Relaxed point defects in Nb2O5 (C2/c)

Each is one defect in a periodic cell, named by the atoms that it adds and removes. Nearby atoms may have rearranged, and its site needn't be the most stable one. Unless it was free, the lattice is the bulk crystal's, which may come from another functional.

One O vacancy (Nb20O49), loosely relaxed in r2SCAN:
69
Lattice="6.3977 -7.3389 0.0289 -7.8244 -2.4463 5.3642 -4.971 -7.3389 -5.422" pbc="T T T"
Nb -3.549 -11.046 -4.059
Nb -3.527 -6.135 -4.12
Nb -0.735 -13.482 -4.001
O -1.707 -15.07 -3.413
O -1.733 -10.148 -3.388
O 2.067 -12.004 -2.873
O -4.265 -9.499 -2.931
O -0.695 -12.515 -2.479
O -7.103 -10.075 -2.54
O -0.712 -7.592 -2.538
O -3.221 -11.862 -2.032
O 3.169 -9.435 -2.009
O -3.235 -6.981 -2.026
Nb -4.258 -13.392 -1.396
O -6.041 -12.692 -1.394
Nb 2.149 -10.981 -1.37
Nb -7.842 -8.528 -1.388
Nb -4.273 -8.49 -1.397
O -6.058 -7.763 -1.45
Nb -1.43 -6.073 -1.361
Nb -1.42 -10.935 -1.342
O 0.357 -10.23 -1.344
Nb 2.153 -6.084 -1.337
O 0.364 -5.352 -1.346
O -2.461 -14.319 -0.707
O -8.851 -11.877 -0.717
O -2.461 -9.409 -0.714
O 3.954 -6.993 -0.672
O -2.455 -4.533 -0.707
O -4.993 -14.967 -0.258
O -4.984 -10.041 -0.218
O 1.431 -7.614 -0.172
O -4.982 -5.166 -0.205
O 1.422 -2.73 -0.182
O -7.752 -14.447 0.15
O -1.436 -11.937 0.192
O -7.842 -9.502 0.153
O -1.422 -7.055 0.173
O -1.419 -2.164 0.198
O -3.957 -12.587 0.653
O -10.377 -10.171 0.657
O -3.961 -7.693 0.658
O 2.522 -5.231 0.703
O -3.945 -2.816 0.68
O -6.752 -11.775 1.313
Nb -8.536 -11.063 1.312
Nb -4.965 -11.035 1.311
Nb -2.153 -8.598 1.332
O -6.771 -6.884 1.304
Nb -4.977 -6.15 1.324
Nb -8.544 -6.141 1.3
O -0.35 -4.446 1.341
Nb -2.151 -3.725 1.35
O -0.368 -9.333 1.351
Nb 1.424 -8.621 1.351
O -3.17 -10.138 1.989
O -9.635 -7.661 1.966
O -3.176 -5.254 1.992
O -5.695 -9.511 2.49
O 0.735 -7.06 2.502
O -5.704 -4.624 2.5
O -8.523 -5.147 2.836
O -2.139 -7.605 2.857
O -4.653 -6.989 3.372
O -4.66 -2.089 3.369
Nb -5.688 -3.637 4.035
Nb -2.854 -10.971 4.051
O -1.068 -10.219 4.117
Nb -2.86 -6.099 4.062

One O vacancy (Nb20O49, charge +2), loosely relaxed in HSE06:
69
Lattice="6.3977 -7.3389 0.0289 -7.8244 -2.4463 5.3642 -4.971 -7.3389 -5.422" pbc="T T T"
Nb -3.533 -11.059 -4.075
O -5.324 -6.841 -4.1
Nb -3.544 -6.138 -4.077
Nb -0.725 -13.503 -4.048
O -1.76 -15.056 -3.424
O -1.726 -10.127 -3.41
O -4.244 -9.507 -2.927
O 2.149 -11.981 -2.796
O -7.133 -10.052 -2.609
O -0.733 -12.512 -2.542
O -0.723 -7.601 -2.535
O -3.219 -11.871 -2.053
O 3.175 -9.363 -2.09
O -3.218 -6.982 -2.065
Nb -4.179 -13.43 -1.387
Nb -1.419 -10.958 -1.372
Nb 2.266 -10.827 -1.408
Nb -7.793 -8.516 -1.396
Nb -4.238 -8.511 -1.424
O -6.028 -7.804 -1.421
Nb -1.451 -6.089 -1.383
O -5.98 -12.683 -1.331
O 0.41 -10.408 -1.27
O 0.338 -5.391 -1.34
Nb 2.041 -6.287 -1.217
O -2.439 -14.322 -0.712
O -8.829 -11.894 -0.744
O -2.449 -9.403 -0.696
O 3.944 -6.995 -0.676
O -2.632 -4.624 -0.661
O -4.954 -14.914 -0.18
O -4.961 -10.009 -0.238
O 1.394 -7.756 -0.172
O 1.461 -2.74 -0.184
O -7.819 -14.408 0.147
O -1.45 -11.936 0.137
O -7.812 -9.508 0.107
O -1.434 -7.055 0.143
O -1.524 -2.221 0.077
O -10.323 -10.113 0.618
O -3.988 -7.584 0.627
O -3.919 -12.541 0.664
O 2.433 -5.279 0.696
O -4.035 -2.908 0.652
O -6.689 -6.729 1.233
O -6.746 -11.697 1.325
Nb -8.553 -11.029 1.304
Nb -4.963 -10.994 1.265
Nb -2.152 -8.572 1.308
Nb -8.557 -6.114 1.298
O -0.368 -4.392 1.319
Nb -2.157 -3.726 1.324
O -0.382 -9.284 1.395
Nb 1.427 -8.691 1.445
Nb -4.932 -6.359 1.753
O -3.168 -10.091 1.993
O -9.549 -7.648 1.969
O -3.21 -5.257 2.016
O -5.654 -4.58 2.44
O -5.674 -9.474 2.497
O 0.717 -7.081 2.526
O -2.211 -7.561 2.828
O -8.536 -5.125 2.81
O -4.651 -2.11 3.354
O -4.727 -7.034 3.459
Nb -2.797 -10.922 4.021
Nb -5.64 -3.675 4.035
O -1.026 -10.27 4.085
Nb -2.737 -6.058 4.087

One O vacancy (Nb20O49, charge +1, atomic moments summing to 0.9 μB), loosely relaxed in HSE06:
69
Lattice="6.3977 -7.3389 0.0289 -7.8244 -2.4463 5.3642 -4.971 -7.3389 -5.422" pbc="T T T"
Nb -0.718 -13.492 -4.059
Nb -3.539 -11.049 -4.081
O -5.328 -6.844 -4.088
Nb -3.542 -6.138 -4.071
O -1.748 -15.04 -3.419
O -1.723 -10.125 -3.401
O -4.245 -9.509 -2.923
O 2.134 -11.991 -2.771
O -7.119 -10.032 -2.596
O -0.727 -12.51 -2.543
O -0.72 -7.598 -2.533
O 3.161 -9.364 -2.082
O -3.221 -6.99 -2.051
O -3.221 -11.877 -2.048
Nb -4.207 -13.425 -1.388
O -5.995 -12.696 -1.355
Nb -1.422 -10.972 -1.368
Nb 2.266 -10.831 -1.385
Nb -7.8 -8.515 -1.396
Nb -4.238 -8.519 -1.418
O -6.023 -7.796 -1.387
Nb -1.442 -6.091 -1.378
Nb 2.098 -6.165 -1.283
O 0.341 -5.383 -1.335
O 0.41 -10.415 -1.25
O -2.453 -14.324 -0.712
O -8.835 -11.876 -0.731
O -2.442 -9.419 -0.712
O 3.955 -6.986 -0.68
O -2.624 -4.628 -0.647
O -4.961 -14.919 -0.177
O -4.968 -10.021 -0.242
O 1.448 -7.681 -0.17
O 1.461 -2.729 -0.179
O -7.811 -14.4 0.148
O -1.456 -11.952 0.141
O -7.824 -9.504 0.108
O -1.416 -7.064 0.14
O -1.519 -2.22 0.079
O -10.33 -10.11 0.638
O -3.934 -7.631 0.61
O -3.961 -12.547 0.655
O 2.445 -5.258 0.7
O -4.017 -2.897 0.657
O -6.756 -11.695 1.324
Nb -8.563 -11.029 1.303
Nb -4.969 -11.002 1.265
Nb -2.137 -8.589 1.32
O -6.81 -6.831 1.302
Nb -8.572 -6.13 1.301
O -0.364 -4.389 1.315
O -0.358 -9.284 1.363
Nb 1.437 -8.644 1.397
Nb -2.17 -3.747 1.358
Nb -4.982 -6.379 1.637
O -3.171 -10.101 1.981
O -9.589 -7.66 1.988
O -3.155 -5.25 2.056
O -5.667 -9.473 2.493
O 0.718 -7.081 2.524
O -5.68 -4.609 2.459
O -2.17 -7.584 2.832
O -8.56 -5.122 2.809
O -4.644 -2.104 3.344
O -4.646 -7.001 3.471
Nb -2.794 -10.929 4.026
Nb -5.637 -3.661 4.003
O -1.026 -10.267 4.082
Nb -2.783 -6.058 4.071
